Relaxed structures: P63/mmc V2AlC(0001) on Im-3m Mo(111)

7 cells of V2AlC(0001) on 3 of Mo(111), with [5-4-10] along [1-21]; the film is strained by +1.2% and +1.2% in the plane and −0.8% along its normal. The learned potential PET-MAD placed the film on the substrate, for up to three pairs of terminations. DFT then relaxed up to 6 Å on each side of the interface, with the rest of the substrate held and the rest of the film rigid, and the same atoms of each slab alone.

The interface (14 Al, 14 C, 39 Mo and 28 V atoms), relaxed in r2SCAN+rVV10:
95
Lattice="0 7.713 0 -6.6797 -3.8565 0 0 0 38.4" pbc="T T F"
Mo -4.448 -0.006 7.615
Mo -6.674 3.851 7.615
Mo -2.221 3.851 7.615
Mo -6.676 1.283 8.334
Mo -2.222 1.283 8.334
Mo -4.449 5.139 8.334
Mo -6.676 -1.289 9.059
Mo -4.45 2.567 9.059
Mo -2.223 6.424 9.059
Mo -4.45 -0.003 10.053
Mo -6.677 3.853 10.053
Mo -2.224 3.853 10.053
Mo -6.678 1.284 10.949
Mo -2.224 1.284 10.949
Mo -4.451 5.141 10.949
Mo -6.678 -1.287 11.841
Mo -4.452 2.57 11.841
Mo -2.225 6.426 11.841
Mo -4.453 0 12.796
Mo 0 0 12.796
Mo -2.227 3.857 12.796
Mo -4.456 -2.57 13.699
Mo -2.228 1.287 13.684
Mo -0.001 5.142 13.683
Mo -2.226 -1.285 14.598
Mo -4.454 2.57 14.599
Mo 0 2.574 14.6
Mo -4.439 0.003 15.442
Mo -0.009 0.009 15.441
Mo -2.231 3.846 15.441
Mo -2.226 1.287 16.43
Mo 0 5.142 16.401
Mo -4.452 5.142 16.468
Mo -6.596 -1.262 17.365
Mo -4.512 2.63 17.366
Mo -2.243 6.346 17.366
Mo -0.152 -0.023 17.967
Mo -4.395 0.149 17.966
Mo -2.124 3.734 17.97
V -6.672 1.287 19.692
V -1.922 -0.345 19.941
V -3.776 1.845 19.936
V -0.953 2.358 19.94
V -4.78 -0.948 19.993
V -5.68 4.041 19.992
V -2.869 4.623 19.995
C -6.382 -0.344 20.994
C -5.401 2.351 20.994
C -1.546 5.71 20.997
C -3.506 0.192 21.079
C -0.625 0.717 21.079
C -2.52 2.95 21.079
C -4.443 5.143 21.113
V -5.109 0.747 22.133
V -1.238 4.062 22.134
V -0.302 6.766 22.134
V -6.051 -2.006 22.168
V -3.152 -1.459 22.169
V -2.217 1.287 22.179
V -4.128 3.469 22.168
Al -4.76 -0.917 24.3
Al -1.898 -0.366 24.3
Al -6.669 1.286 24.3
Al -3.806 1.837 24.3
Al -0.943 2.388 24.3
Al -5.715 4.041 24.3
Al -2.852 4.592 24.3
V -6.035 -2.018 26.438
V -3.173 -1.467 26.438
V -5.081 0.737 26.438
V -2.218 1.288 26.438
V -4.127 3.492 26.438
V -1.264 4.043 26.438
V -0.31 6.797 26.438
C -6.354 -0.364 27.553
C -3.492 0.187 27.553
C -0.629 0.738 27.553
C -5.4 2.391 27.553
C -2.538 2.942 27.553
C -4.446 5.145 27.553
C -1.583 5.696 27.553
V -4.763 -0.916 28.663
V -1.901 -0.365 28.663
V -6.672 1.287 28.663
V -3.809 1.838 28.663
V -0.946 2.389 28.663
V -5.718 4.042 28.663
V -2.855 4.593 28.663
Al -6.039 -2.018 30.857
Al -3.177 -1.467 30.857
Al -5.085 0.737 30.857
Al -2.223 1.287 30.857
Al -4.131 3.491 30.857
Al -1.268 4.042 30.857
Al -0.314 6.797 30.857

The strained slab of P63/mmc V2AlC(0001) alone (14 Al, 14 C and 28 V atoms), relaxed in r2SCAN+rVV10:
56
Lattice="0 7.713 0 -6.6797 -3.8565 0 0 0 24" pbc="T T F"
V -4.763 -0.915 6.559
V -1.9 -0.364 6.559
V -6.671 1.288 6.559
V -3.809 1.839 6.559
V -0.946 2.39 6.559
V -5.717 4.043 6.559
V -2.854 4.594 6.559
C -6.352 -0.364 7.579
C -3.49 0.187 7.579
C -0.627 0.738 7.579
C -5.398 2.391 7.579
C -2.535 2.942 7.579
C -4.444 5.146 7.579
C -1.581 5.697 7.579
V -6.033 -2.015 8.718
V -3.17 -1.464 8.718
V -5.079 0.739 8.718
V -2.216 1.29 8.718
V -4.124 3.494 8.718
V -1.262 4.045 8.718
V -0.307 6.8 8.718
Al -4.761 -0.915 10.872
Al -1.898 -0.364 10.872
Al -6.669 1.289 10.872
Al -3.806 1.84 10.872
Al -0.944 2.39 10.872
Al -5.715 4.043 10.872
Al -2.852 4.594 10.872
V -6.035 -2.015 13.01
V -3.173 -1.464 13.01
V -5.081 0.739 13.01
V -2.219 1.29 13.01
V -4.127 3.494 13.01
V -1.264 4.045 13.01
V -0.31 6.8 13.01
C -4.446 -2.566 14.126
C -6.355 -0.362 14.126
C -3.492 0.189 14.126
C -0.629 0.74 14.126
C -5.4 2.393 14.126
C -2.538 2.944 14.126
C -1.583 5.698 14.126
V -4.763 -0.914 15.236
V -1.901 -0.363 15.236
V -6.672 1.29 15.236
V -3.809 1.841 15.236
V -0.946 2.391 15.236
V -5.718 4.044 15.236
V -2.855 4.595 15.236
Al -6.04 -2.016 17.43
Al -3.177 -1.465 17.43
Al -5.085 0.739 17.43
Al -2.223 1.29 17.43
Al -4.131 3.493 17.43
Al -1.268 4.044 17.43
Al -0.314 6.799 17.43
